Relaxed structures from a DFT study of the reaction SnH4(g) → SnH3* + H* (dissociative adsorption) at the two atoms of one dimer (bare Ge and bare Ge) on clean Si(001)-2×1

They can include metastable forms and reference structures, such as a clean host or a free molecule. Learned potentials proposed many of the starting structures, and made any amorphous part.

A slab (Ge2H36Si110Sn), relaxed in r2SCAN+rVV10 with the first 64 atoms held:
149
Lattice="15.3748 0 0 0 15.3748 0 0 0 25" pbc="T T F"
H 1.922 0.789 6
H 5.766 0.789 6
H 9.609 0.789 6
H 13.453 0.789 6
H 1.922 3.055 6
H 5.766 3.055 6
H 9.609 3.055 6
H 13.453 3.055 6
H 1.922 4.633 6
H 5.766 4.633 6
H 9.609 4.633 6
H 13.453 4.633 6
H 1.922 6.899 6
H 5.766 6.899 6
H 9.609 6.899 6
H 13.453 6.899 6
H 1.922 8.476 6
H 5.766 8.476 6
H 9.609 8.476 6
H 13.453 8.476 6
H 1.922 10.742 6
H 5.766 10.742 6
H 9.609 10.742 6
H 13.453 10.742 6
H 1.922 12.32 6
H 5.766 12.32 6
H 9.609 12.32 6
H 13.453 12.32 6
H 1.922 14.586 6
H 5.766 14.586 6
H 9.609 14.586 6
H 13.453 14.586 6
Si 1.922 1.922 6.968
Si 5.766 1.922 6.968
Si 9.609 1.922 6.968
Si 13.453 1.922 6.968
Si 1.922 5.766 6.968
Si 5.766 5.766 6.968
Si 9.609 5.766 6.968
Si 13.453 5.766 6.968
Si 1.922 9.609 6.968
Si 5.766 9.609 6.968
Si 9.609 9.609 6.968
Si 13.453 9.609 6.968
Si 1.922 13.453 6.968
Si 5.766 13.453 6.968
Si 9.609 13.453 6.968
Si 13.453 13.453 6.968
Si 0 1.922 8.327
Si 3.844 1.922 8.327
Si 7.687 1.922 8.327
Si 11.531 1.922 8.327
Si 0 5.766 8.327
Si 3.844 5.766 8.327
Si 7.687 5.766 8.327
Si 11.531 5.766 8.327
Si 0 9.609 8.327
Si 3.844 9.609 8.327
Si 7.687 9.609 8.327
Si 11.531 9.609 8.327
Si 0 13.453 8.327
Si 3.844 13.453 8.327
Si 7.687 13.453 8.327
Si 11.531 13.453 8.327
Si 3.906 0 9.681
Si 7.669 0.001 9.689
Si 11.595 0 9.679
Si 15.36 0 9.684
Si 3.856 3.84 9.682
Si 7.632 3.844 9.685
Si 11.555 3.845 9.689
Si 15.32 3.842 9.685
Si 3.892 7.687 9.677
Si 7.67 7.687 9.684
Si 11.594 7.688 9.681
Si 15.342 7.688 9.677
Si 3.857 11.534 9.683
Si 7.632 11.531 9.685
Si 11.556 11.528 9.692
Si 15.321 11.532 9.687
Si 1.954 -0.001 10.94
Si 9.642 0.002 10.94
Si 1.933 7.69 10.927
Si 9.639 7.688 10.939
Si 1.899 3.839 10.955
Si 9.586 3.849 10.951
Si 1.9 11.534 10.958
Si 9.584 11.522 10.953
Si 5.787 0.002 11.145
Si 13.481 -0.001 11.138
Si 5.735 3.83 11.129
Si 13.436 3.85 11.145
Si 5.781 7.689 11.125
Si 13.472 7.689 11.145
Si 5.735 11.546 11.129
Si 13.437 11.523 11.148
Si 1.922 1.913 12.277
Si 9.614 1.922 12.273
Si 1.851 5.775 12.251
Si 9.623 5.776 12.276
Si 1.86 9.599 12.261
Si 9.62 9.595 12.285
Si 1.922 13.461 12.277
Si 9.61 13.453 12.267
Si 13.45 1.92 12.542
Si 5.767 5.76 12.517
Si 5.768 9.616 12.518
Si 13.452 13.453 12.545
Si 5.755 1.921 12.559
Si 13.473 5.768 12.556
Si 13.477 9.606 12.562
Si 5.755 13.457 12.558
Si 3.716 5.775 13.729
Si 3.729 9.601 13.743
Si 3.729 1.798 13.825
Si 11.432 1.82 13.81
Si 0.095 2.013 13.801
Si 7.79 2.022 13.801
Si 7.785 5.635 13.768
Si 0.12 5.801 13.822
Si 11.447 5.876 13.809
Si 11.449 9.502 13.812
Si 0.126 9.572 13.831
Si 7.777 9.744 13.782
Si 0.099 13.353 13.806
Si 7.79 13.359 13.798
Si 3.73 13.579 13.822
Si 11.427 13.562 13.802
Si 8.689 0.003 14.536
Si 2.773 3.798 14.525
Si 10.547 3.854 14.521
Si 10.543 11.527 14.512
Si 2.786 11.577 14.531
Ge 8.617 7.689 14.641
Si 0.982 15.372 14.552
Si 2.765 7.69 14.735
Si 8.314 3.844 15.241
Si 0.569 3.882 15.181
Si 0.585 11.488 15.191
Si 8.317 11.542 15.241
Si 3.207 0 15.294
Si 10.911 0 15.262
Si 0.461 7.681 15.259
Ge 11.011 7.688 15.434
H 6.235 7.365 16.039
H 3.469 7.757 16.321
Sn 4.938 7.011 17.096
H 4.556 5.364 17.239
H 5.005 7.856 18.574

A slab (Ge2H36Si110Sn), relaxed in r2SCAN+rVV10 with the first 64 atoms held:
149
Lattice="15.3748 0 0 0 15.3748 0 0 0 25" pbc="T T F"
H 1.922 0.789 6
H 5.766 0.789 6
H 9.609 0.789 6
H 13.453 0.789 6
H 1.922 3.055 6
H 5.766 3.055 6
H 9.609 3.055 6
H 13.453 3.055 6
H 1.922 4.633 6
H 5.766 4.633 6
H 9.609 4.633 6
H 13.453 4.633 6
H 1.922 6.899 6
H 5.766 6.899 6
H 9.609 6.899 6
H 13.453 6.899 6
H 1.922 8.476 6
H 5.766 8.476 6
H 9.609 8.476 6
H 13.453 8.476 6
H 1.922 10.742 6
H 5.766 10.742 6
H 9.609 10.742 6
H 13.453 10.742 6
H 1.922 12.32 6
H 5.766 12.32 6
H 9.609 12.32 6
H 13.453 12.32 6
H 1.922 14.586 6
H 5.766 14.586 6
H 9.609 14.586 6
H 13.453 14.586 6
Si 1.922 1.922 6.968
Si 5.766 1.922 6.968
Si 9.609 1.922 6.968
Si 13.453 1.922 6.968
Si 1.922 5.766 6.968
Si 5.766 5.766 6.968
Si 9.609 5.766 6.968
Si 13.453 5.766 6.968
Si 1.922 9.609 6.968
Si 5.766 9.609 6.968
Si 9.609 9.609 6.968
Si 13.453 9.609 6.968
Si 1.922 13.453 6.968
Si 5.766 13.453 6.968
Si 9.609 13.453 6.968
Si 13.453 13.453 6.968
Si 0 1.922 8.327
Si 3.844 1.922 8.327
Si 7.687 1.922 8.327
Si 11.531 1.922 8.327
Si 0 5.766 8.327
Si 3.844 5.766 8.327
Si 7.687 5.766 8.327
Si 11.531 5.766 8.327
Si 0 9.609 8.327
Si 3.844 9.609 8.327
Si 7.687 9.609 8.327
Si 11.531 9.609 8.327
Si 0 13.453 8.327
Si 3.844 13.453 8.327
Si 7.687 13.453 8.327
Si 11.531 13.453 8.327
Si 3.908 0 9.682
Si 7.671 -0.001 9.686
Si 11.594 0 9.681
Si 15.359 0 9.684
Si 3.859 3.842 9.684
Si 7.63 3.846 9.689
Si 11.542 3.844 9.688
Si 15.31 3.842 9.679
Si 3.908 7.687 9.681
Si 7.67 7.687 9.685
Si 11.592 7.686 9.682
Si 15.356 7.687 9.684
Si 3.861 11.532 9.684
Si 7.631 11.53 9.688
Si 11.548 11.533 9.683
Si 15.313 11.533 9.678
Si 1.954 0.001 10.94
Si 9.64 -0.001 10.942
Si 1.888 3.843 10.938
Si 1.952 7.688 10.936
Si 9.638 7.686 10.942
Si 1.891 11.531 10.939
Si 9.581 3.855 10.962
Si 9.588 11.526 10.952
Si 13.482 0.001 11.139
Si 5.735 3.838 11.14
Si 13.424 3.842 11.134
Si 5.792 7.686 11.141
Si 13.479 7.687 11.139
Si 5.737 11.534 11.14
Si 13.428 11.535 11.131
Si 5.793 15.373 11.143
Si 1.919 1.922 12.268
Si 9.611 1.919 12.271
Si 1.915 5.766 12.263
Si 9.606 5.781 12.291
Si 1.919 9.608 12.265
Si 9.617 9.602 12.271
Si 1.92 13.453 12.266
Si 9.612 13.453 12.273
Si 13.449 1.923 12.545
Si 5.758 5.76 12.546
Si 13.441 5.759 12.54
Si 5.762 9.612 12.544
Si 13.446 9.617 12.534
Si 13.451 13.454 12.544
Si 5.763 1.917 12.553
Si 5.765 13.453 12.555
Si 3.733 1.811 13.807
Si 11.427 1.816 13.806
Si 0.099 2.031 13.8
Si 7.793 2.014 13.805
Si 7.786 5.642 13.785
Si 0.093 5.651 13.793
Si 3.73 5.866 13.795
Si 11.433 5.881 13.818
Si 3.735 9.502 13.8
Si 11.437 9.501 13.804
Si 0.095 9.719 13.791
Si 7.804 9.727 13.758
Si 0.101 13.344 13.797
Si 7.794 13.351 13.81
Si 3.733 13.559 13.805
Si 11.431 13.567 13.808
Si 0.976 0 14.536
Si 2.842 3.839 14.533
Si 10.544 3.851 14.514
Si 0.964 7.684 14.526
Si 2.843 11.529 14.533
Si 10.554 11.53 14.507
Si 8.693 15.371 14.542
Ge 8.55 7.69 14.777
Si 8.322 3.839 15.232
Si 3.19 7.682 15.246
Si 8.33 11.519 15.228
Si 10.918 0.003 15.269
Si 0.618 3.844 15.263
Si 0.618 11.528 15.258
Si 3.199 15.372 15.263
Ge 11.024 7.698 15.447
H 7.841 7.686 16.433
H 5.707 9.503 16.535
Sn 6.597 8.435 17.504
H 5.743 7.065 18.035
H 7.522 9.184 18.718
